Relaxed point defects in Hf2ScLi4N5 (P21/m)

Each is one defect in a periodic cell, named by the atoms that it adds and removes. Nearby atoms may have rearranged, and its site needn't be the most stable one. Unless it was free, the lattice is the bulk crystal's, which may come from another functional.

One N vacancy (Hf16Li32N39Sc8), relaxed in r2SCAN:
95
Lattice="5.6002 -6.4637 -0.0001 5.6002 6.4637 -0.0001 -13.067 0 13.4422" pbc="T T T"
N 6.955 -2.426 0.033
N 1.355 0.81 0.033
N 6.967 0.81 0.02
N 6.967 4.038 0.02
Hf 5.971 -4.04 1.285
Sc 3.304 0.733 1.275
Sc 3.304 4.115 1.275
Sc 3.234 -2.426 1.35
Hf 0.495 -0.794 1.364
Hf 6.095 -0.822 1.364
Sc 8.834 0.811 1.35
Hf 6.077 2.424 1.366
N 2.299 -4.04 2.51
N 5.171 -2.441 2.491
N 2.309 -0.798 2.5
N 7.91 -0.818 2.5
N -0.43 0.825 2.491
N 5.147 0.807 2.489
N 5.147 4.041 2.489
Li 4.178 -4.04 3.359
Li 1.416 -2.422 3.391
Li -1.427 -0.813 3.351
Li 4.173 -0.803 3.351
Li 1.398 0.767 3.413
Li 7.016 0.806 3.391
Li 4.245 2.424 3.39
Li 1.398 4.081 3.413
Li 2.328 -4.04 4.647
Li -0.468 -2.407 4.645
Li -0.471 0.817 4.644
Li 5.132 0.792 4.645
Li -0.471 4.031 4.644
Li -3.258 -0.805 4.656
Li 2.342 -0.81 4.656
Li 2.332 2.424 4.729
N -1.4 -4.04 5.521
N 1.4 -2.422 5.526
N -1.399 -0.804 5.524
N 4.201 -0.812 5.524
N -4.2 0.806 5.526
N 1.401 0.808 5.527
N -1.403 2.424 5.525
N 1.401 4.04 5.527
Hf 0.465 -4.04 6.725
Hf -2.329 -2.42 6.738
Hf -5.134 -0.81 6.728
Hf 0.466 -0.805 6.728
Hf -2.333 0.81 6.729
Hf 3.271 0.804 6.738
Hf 0.463 2.424 6.74
Hf -2.333 4.038 6.729
N -3.267 -4.04 7.931
N -0.466 -2.422 7.935
N -3.266 -0.808 7.931
N 2.334 -0.808 7.931
N -6.066 0.806 7.935
N -0.466 0.81 7.937
N -3.27 2.424 7.929
N -0.466 4.038 7.937
Li -1.407 -4.04 8.82
Li -4.193 -2.424 8.803
Li -7.003 -0.814 8.821
Li -1.402 -0.802 8.821
Li -4.194 0.807 8.801
Li 1.408 0.808 8.803
Li -1.412 2.424 8.821
Li -4.194 4.04 8.801
Li -3.306 -4.04 10.062
Li -6.025 -2.435 10.088
Li -8.901 -0.804 10.058
Li -3.301 -0.812 10.058
Li -6.033 0.81 10.084
Li -0.425 0.819 10.088
Li -3.306 2.424 10.063
Li -6.033 4.037 10.084
N -7.028 -4.04 10.942
N -7.024 -0.809 10.94
N -1.424 -0.807 10.94
N -7.025 2.424 10.936
N -4.173 -2.427 10.954
N -9.773 0.811 10.954
N -4.174 0.809 10.952
N -4.174 4.039 10.952
Hf -7.948 -2.414 12.047
Hf -2.348 0.798 12.047
Sc -5.123 -4.04 12.127
Sc -10.725 -0.813 12.096
Sc -5.124 -0.803 12.096
Hf -7.948 0.812 12.059
Sc -5.132 2.424 12.11
Hf -7.948 4.036 12.059
N -8.816 -4.04 13.435
N -8.838 -0.797 13.423
N -3.238 -0.819 13.423
N -8.832 2.424 13.433
